Relaxed structures: R-3m MgAl2Se4(0001) on R-3m RbTbSe2(10-14)

12 cells of MgAl2Se4(0001) on 4 of RbTbSe2(10-14), with [14-50] along [3-2-1-1]; the film is strained by +1.4% and −1.1% in the plane and +0.4% along its normal. The learned potential PET-MAD placed the film on the substrate, for up to three pairs of terminations. DFT then relaxed up to 6 Å on each side of the interface, with the rest of the substrate held and the rest of the film rigid, and the same atoms of each slab alone.

The interface (48 Al, 24 Mg, 24 Rb, 144 Se and 24 Tb atoms), relaxed in r2SCAN+rVV10:
264
Lattice="4.2151 9.2788 0 -12.6452 9.2788 0 0 0 56" pbc="T T F"
Se 0.002 2.417 7.097
Rb -10.532 8.933 7.09
Rb -6.317 8.933 7.09
Rb -2.102 8.933 7.09
Rb 2.113 8.933 7.09
Se -8.428 11.695 7.097
Se -4.213 11.695 7.097
Se 0.002 11.695 7.097
Se -8.43 6.226 7.542
Se -4.215 6.226 7.542
Se 0 6.226 7.542
Se -8.43 15.504 7.542
Tb -2.109 4.225 7.576
Tb -10.539 13.504 7.576
Tb -6.324 13.504 7.576
Tb -2.109 13.504 7.576
Se -2.108 4.298 10.332
Se -10.538 13.577 10.332
Se -6.323 13.577 10.332
Se -2.108 13.577 10.332
Rb 0.001 1.586 10.405
Tb -8.432 6.304 10.422
Tb -4.217 6.304 10.422
Tb -0.002 6.304 10.422
Rb -8.429 10.864 10.405
Rb -4.214 10.864 10.405
Rb 0.001 10.864 10.405
Tb -8.432 15.583 10.422
Se -10.539 8.229 10.633
Se -6.324 8.229 10.633
Se -2.109 8.229 10.633
Se 2.106 8.229 10.633
Se -8.43 6.204 13.329
Se -4.215 6.204 13.329
Se 0 6.203 13.329
Se -8.43 15.482 13.329
Rb -2.108 3.535 13.544
Tb -10.538 8.174 13.544
Tb -6.323 8.174 13.544
Tb -2.107 8.174 13.544
Tb 2.108 8.174 13.544
Rb -10.538 12.813 13.544
Rb -6.323 12.813 13.544
Rb -2.108 12.813 13.544
Se 0 0.866 13.759
Se -8.43 10.145 13.759
Se -4.215 10.145 13.759
Se 0 10.144 13.759
Se -10.538 8.118 16.437
Se -6.323 8.118 16.437
Se -2.108 8.118 16.437
Se 2.107 8.118 16.437
Tb 0 0.81 16.652
Rb -4.215 5.449 16.652
Rb 0 5.449 16.652
Tb -8.43 10.089 16.652
Tb -4.215 10.089 16.652
Tb 0 10.089 16.652
Rb -8.43 14.728 16.652
Rb -4.215 14.728 16.652
Se -2.108 2.78 16.867
Se -10.538 12.059 16.867
Se -6.323 12.059 16.867
Se -2.108 12.059 16.867
Se -0.006 0.737 19.57
Se -8.429 10.019 19.57
Se -4.213 10.023 19.569
Se -0.003 10.016 19.556
Tb -2.111 2.677 19.77
Rb -6.313 7.388 19.753
Rb -2.122 7.382 19.771
Rb 2.109 7.381 19.75
Tb -10.546 11.948 19.768
Tb -6.322 11.95 19.77
Tb -2.103 11.96 19.766
Rb -6.325 16.674 19.773
Se -4.213 4.676 19.876
Se -0.009 4.681 19.865
Se -8.429 13.957 19.859
Se -4.217 13.964 19.856
Tb -4.214 4.742 22.645
Tb -0.02 4.752 22.62
Se -10.549 12.027 22.643
Tb -8.431 14.025 22.603
Tb -4.205 14.046 22.599
Se -2.11 2.746 22.664
Se -6.317 12.048 22.666
Se -2.112 12.037 22.654
Se -6.298 6.598 23.015
Se 2.09 6.564 23.018
Rb -0.004 9.328 22.968
Se -2.127 6.591 23.071
Rb -8.435 9.346 23.122
Rb -4.22 9.366 23.11
Se -6.32 15.867 23.063
Rb -0.004 0.057 23.169
Se -4.209 4.084 26.4
Se -0.644 5.596 26.436
Se -1.019 1.75 26.475
Se -7.397 6.384 26.471
Se 2.864 7.188 26.5
Se -3.867 7.949 26.462
Se -10.531 8.733 26.481
Se -0.344 9.478 26.489
Se -7.019 10.243 26.478
Se -3.518 11.803 26.453
Se -10.154 12.596 26.475
Se -6.677 14.109 26.463
Al 0.274 3.577 27.531
Al -2.888 5.886 27.465
Al 0.631 7.415 27.514
Al -6.092 8.184 27.528
Al -2.586 9.759 27.527
Al -9.243 10.545 27.535
Al 0.956 11.32 27.491
Al -5.733 12.081 27.52
Al -2.221 13.629 27.5
Al -8.871 14.403 27.544
Al -5.385 15.929 27.515
Al -8.529 18.272 27.566
Se 0.258 3.627 29.813
Se -2.901 5.949 29.759
Se 0.606 7.498 29.8
Se -6.068 8.268 29.811
Se -2.553 9.819 29.808
Se -9.224 10.593 29.815
Se 0.958 11.371 29.779
Se -5.715 12.132 29.805
Se -2.196 13.678 29.788
Se -8.877 14.459 29.825
Se -5.376 16.006 29.803
Se -8.52 18.332 29.841
Mg -1.033 1.808 31.238
Mg -4.195 4.128 31.238
Mg -0.682 5.675 31.238
Mg -7.356 6.448 31.238
Mg 2.831 7.221 31.238
Mg -3.843 7.994 31.238
Mg -10.517 8.768 31.238
Mg -0.331 9.541 31.238
Mg -7.005 10.314 31.238
Mg -3.492 11.861 31.238
Mg -10.166 12.634 31.238
Mg -6.653 14.18 31.238
Se -1.971 3.853 32.673
Se 1.542 5.4 32.673
Se -5.132 6.173 32.673
Se -1.62 7.719 32.673
Se -8.293 8.493 32.673
Se 1.893 9.266 32.673
Se -4.781 10.039 32.673
Se -11.455 10.812 32.673
Se -1.268 11.586 32.673
Se -7.942 12.359 32.673
Se -4.43 13.905 32.673
Se -7.591 16.225 32.673
Al -1.97 3.888 34.961
Al 1.543 5.435 34.961
Al -5.131 6.208 34.961
Al -1.618 7.754 34.961
Al -8.292 8.528 34.961
Al 1.894 9.301 34.961
Al -4.78 10.074 34.961
Al -11.453 10.847 34.961
Al -1.267 11.621 34.961
Al -7.941 12.394 34.961
Al -4.428 13.94 34.961
Al -7.59 16.26 34.961
Se -1.032 1.836 36.013
Se -4.193 4.156 36.013
Se -0.68 5.703 36.013
Se -7.354 6.476 36.013
Se 2.832 7.249 36.013
Se -3.842 8.022 36.013
Se -10.516 8.796 36.013
Se -0.329 9.569 36.013
Se -7.003 10.342 36.013
Se -3.49 11.888 36.013
Se -10.164 12.662 36.013
Se -6.652 14.208 36.013
Se -1.973 3.841 39.368
Se 1.54 5.388 39.368
Se -5.134 6.161 39.368
Se -1.622 7.707 39.368
Se -8.296 8.481 39.368
Se 1.891 9.254 39.368
Se -4.783 10.027 39.368
Se -11.457 10.8 39.368
Se -1.271 11.574 39.368
Se -7.944 12.347 39.368
Se -4.432 13.893 39.368
Se -7.593 16.213 39.368
Al -1.035 1.791 40.42
Al -4.197 4.11 40.42
Al -0.684 5.657 40.42
Al -7.358 6.43 40.42
Al 2.828 7.203 40.42
Al -3.845 7.976 40.42
Al -10.519 8.75 40.42
Al -0.333 9.523 40.42
Al -7.007 10.296 40.42
Al -3.494 11.843 40.42
Al -10.168 12.616 40.42
Al -6.655 14.162 40.42
Se -1.032 1.826 42.708
Se -4.193 4.146 42.708
Se -0.681 5.693 42.708
Se -7.354 6.466 42.708
Se 2.832 7.239 42.708
Se -3.842 8.012 42.708
Se -10.516 8.786 42.708
Se -0.329 9.559 42.708
Se -7.003 10.332 42.708
Se -3.491 11.878 42.708
Se -10.164 12.652 42.708
Se -6.652 14.198 42.708
Mg -1.97 3.87 44.141
Mg 1.543 5.417 44.141
Mg -5.131 6.19 44.141
Mg -1.619 7.737 44.141
Mg -8.293 8.51 44.141
Mg 1.894 9.283 44.141
Mg -4.78 10.056 44.141
Mg -11.454 10.83 44.141
Mg -1.267 11.603 44.141
Mg -7.941 12.376 44.141
Mg -4.429 13.923 44.141
Mg -7.59 16.242 44.141
Se 0.253 3.596 45.574
Se -2.908 5.916 45.574
Se 0.604 7.463 45.574
Se -6.07 8.236 45.574
Se -2.557 9.782 45.574
Se -9.231 10.556 45.574
Se 0.955 11.329 45.574
Se -5.719 12.102 45.574
Se -2.206 13.649 45.574
Se -8.88 14.422 45.574
Se -5.367 15.968 45.574
Se -8.529 18.288 45.574
Al 0.258 3.676 47.858
Al -2.903 5.996 47.858
Al 0.609 7.542 47.858
Al -6.065 8.316 47.858
Al 4.122 9.089 47.858
Al -2.552 9.862 47.858
Al -9.226 10.635 47.858
Al 0.96 11.408 47.858
Al -5.714 12.182 47.858
Al -2.201 13.728 47.858
Al -8.875 14.501 47.858
Al -5.362 16.048 47.858
Se -1.966 3.945 48.913
Se 1.547 5.491 48.913
Se -5.127 6.265 48.913
Se -1.614 7.811 48.913
Se -8.288 8.585 48.913
Se 1.898 9.358 48.913
Se -4.776 10.131 48.913
Se -11.45 10.904 48.913
Se -1.263 11.677 48.913
Se -7.937 12.451 48.913
Se -4.425 13.997 48.913
Se -7.586 16.317 48.913

The strained slab of R-3m MgAl2Se4(0001) alone (48 Al, 24 Mg and 96 Se atoms), relaxed in r2SCAN+rVV10:
168
Lattice="4.2151 9.2788 0 -12.6452 9.2788 0 0 0 35.84" pbc="T T F"
Se -1.042 1.749 6.7
Se -4.205 4.071 6.7
Se -0.694 5.617 6.699
Se -7.366 6.39 6.7
Se 2.82 7.162 6.7
Se -3.853 7.936 6.695
Se -10.528 8.708 6.699
Se -0.342 9.48 6.7
Se -7.014 10.255 6.699
Se -3.503 11.802 6.702
Se -10.175 12.572 6.703
Se -6.664 14.123 6.701
Al 0.246 3.567 7.755
Al -2.917 5.887 7.756
Al 0.597 7.432 7.755
Al -6.076 8.206 7.755
Al -2.566 9.751 7.754
Al -9.237 10.522 7.756
Al 0.948 11.298 7.755
Al -5.727 12.072 7.756
Al -2.213 13.619 7.756
Al -8.887 14.392 7.756
Al -5.375 15.938 7.757
Al -8.536 18.257 7.755
Se 0.25 3.647 10.039
Se -2.911 5.966 10.039
Se 0.602 7.513 10.039
Se -6.072 8.287 10.039
Se 4.114 9.059 10.038
Se -2.56 9.833 10.039
Se -9.233 10.606 10.039
Se 0.953 11.379 10.038
Se -5.722 12.152 10.038
Se -2.207 13.699 10.039
Se -8.882 14.472 10.039
Se -5.37 16.019 10.039
Mg -1.039 1.826 11.47
Mg -4.201 4.146 11.47
Mg -0.688 5.693 11.47
Mg -7.362 6.466 11.47
Mg 2.825 7.239 11.47
Mg -3.849 8.012 11.47
Mg -10.523 8.786 11.47
Mg -0.337 9.559 11.47
Mg -7.011 10.332 11.47
Mg -3.498 11.879 11.47
Mg -10.172 12.652 11.47
Mg -6.659 14.198 11.47
Se -1.977 3.871 12.905
Se 1.536 5.418 12.905
Se -5.138 6.191 12.905
Se -1.626 7.737 12.905
Se -8.3 8.511 12.905
Se 1.887 9.284 12.905
Se -4.787 10.057 12.905
Se -11.461 10.83 12.905
Se -1.274 11.604 12.905
Se -7.948 12.377 12.905
Se -4.436 13.923 12.905
Se -7.597 16.243 12.905
Al -1.976 3.906 15.192
Al 1.537 5.453 15.192
Al -5.137 6.226 15.192
Al -1.624 7.772 15.192
Al -8.298 8.546 15.192
Al 1.888 9.319 15.192
Al -4.786 10.092 15.192
Al -11.46 10.865 15.192
Al -1.273 11.639 15.192
Al -7.947 12.412 15.192
Al -4.434 13.958 15.192
Al -7.596 16.278 15.192
Se -1.038 1.854 16.245
Se -4.199 4.174 16.245
Se -0.687 5.72 16.245
Se -7.36 6.494 16.245
Se 2.826 7.267 16.245
Se -3.848 8.04 16.245
Se -10.522 8.813 16.245
Se -0.335 9.587 16.245
Se -7.009 10.36 16.245
Se -3.497 11.906 16.245
Se -10.17 12.68 16.245
Se -6.658 14.226 16.245
Se -1.979 3.859 19.6
Se 1.533 5.406 19.6
Se -5.141 6.179 19.6
Se -1.628 7.725 19.6
Se -8.302 8.499 19.6
Se 1.885 9.272 19.6
Se -4.789 10.045 19.6
Se -11.463 10.818 19.6
Se -1.277 11.592 19.6
Se -7.951 12.365 19.6
Se -4.438 13.911 19.6
Se -7.599 16.231 19.6
Al -1.042 1.808 20.652
Al -4.203 4.128 20.652
Al -0.69 5.675 20.652
Al -7.364 6.448 20.652
Al 2.822 7.221 20.652
Al -3.852 7.994 20.652
Al -10.525 8.768 20.652
Al -0.339 9.541 20.652
Al -7.013 10.314 20.652
Al -3.5 11.861 20.652
Al -10.174 12.634 20.652
Al -6.662 14.18 20.652
Se -1.038 1.844 22.939
Se -4.199 4.164 22.939
Se -0.687 5.71 22.939
Se -7.361 6.484 22.939
Se 2.826 7.257 22.939
Se -3.848 8.03 22.939
Se -10.522 8.803 22.939
Se -0.335 9.577 22.939
Se -7.009 10.35 22.939
Se -3.497 11.896 22.939
Se -10.171 12.67 22.939
Se -6.658 14.216 22.939
Mg -1.976 3.888 24.373
Mg 1.536 5.435 24.373
Mg -5.137 6.208 24.373
Mg -1.625 7.755 24.373
Mg -8.299 8.528 24.373
Mg 1.888 9.301 24.373
Mg -4.786 10.074 24.373
Mg -11.46 10.848 24.373
Mg -1.274 11.621 24.373
Mg -7.947 12.394 24.373
Mg -4.435 13.94 24.373
Mg -7.596 16.26 24.373
Se 0.247 3.614 25.806
Se -2.915 5.934 25.806
Se 0.598 7.481 25.806
Se -6.076 8.254 25.806
Se -2.563 9.8 25.806
Se -9.237 10.573 25.806
Se 0.949 11.347 25.806
Se -5.725 12.12 25.806
Se -2.212 13.666 25.806
Se -8.886 14.44 25.806
Se -5.373 15.986 25.806
Se -8.535 18.306 25.806
Al 0.252 3.694 28.09
Al -2.91 6.014 28.09
Al 0.603 7.56 28.09
Al -6.071 8.333 28.09
Al 4.115 9.107 28.09
Al -2.558 9.88 28.09
Al -9.232 10.653 28.09
Al 0.954 11.426 28.09
Al -5.72 12.2 28.09
Al -2.207 13.746 28.09
Al -8.881 14.519 28.09
Al -5.368 16.066 28.09
Se -1.972 3.963 29.145
Se 1.541 5.509 29.145
Se -5.133 6.283 29.145
Se -1.621 7.829 29.145
Se -8.294 8.602 29.145
Se 1.892 9.376 29.145
Se -4.782 10.149 29.145
Se -11.456 10.922 29.145
Se -1.269 11.695 29.145
Se -7.943 12.469 29.145
Se -4.431 14.015 29.145
Se -7.592 16.335 29.145
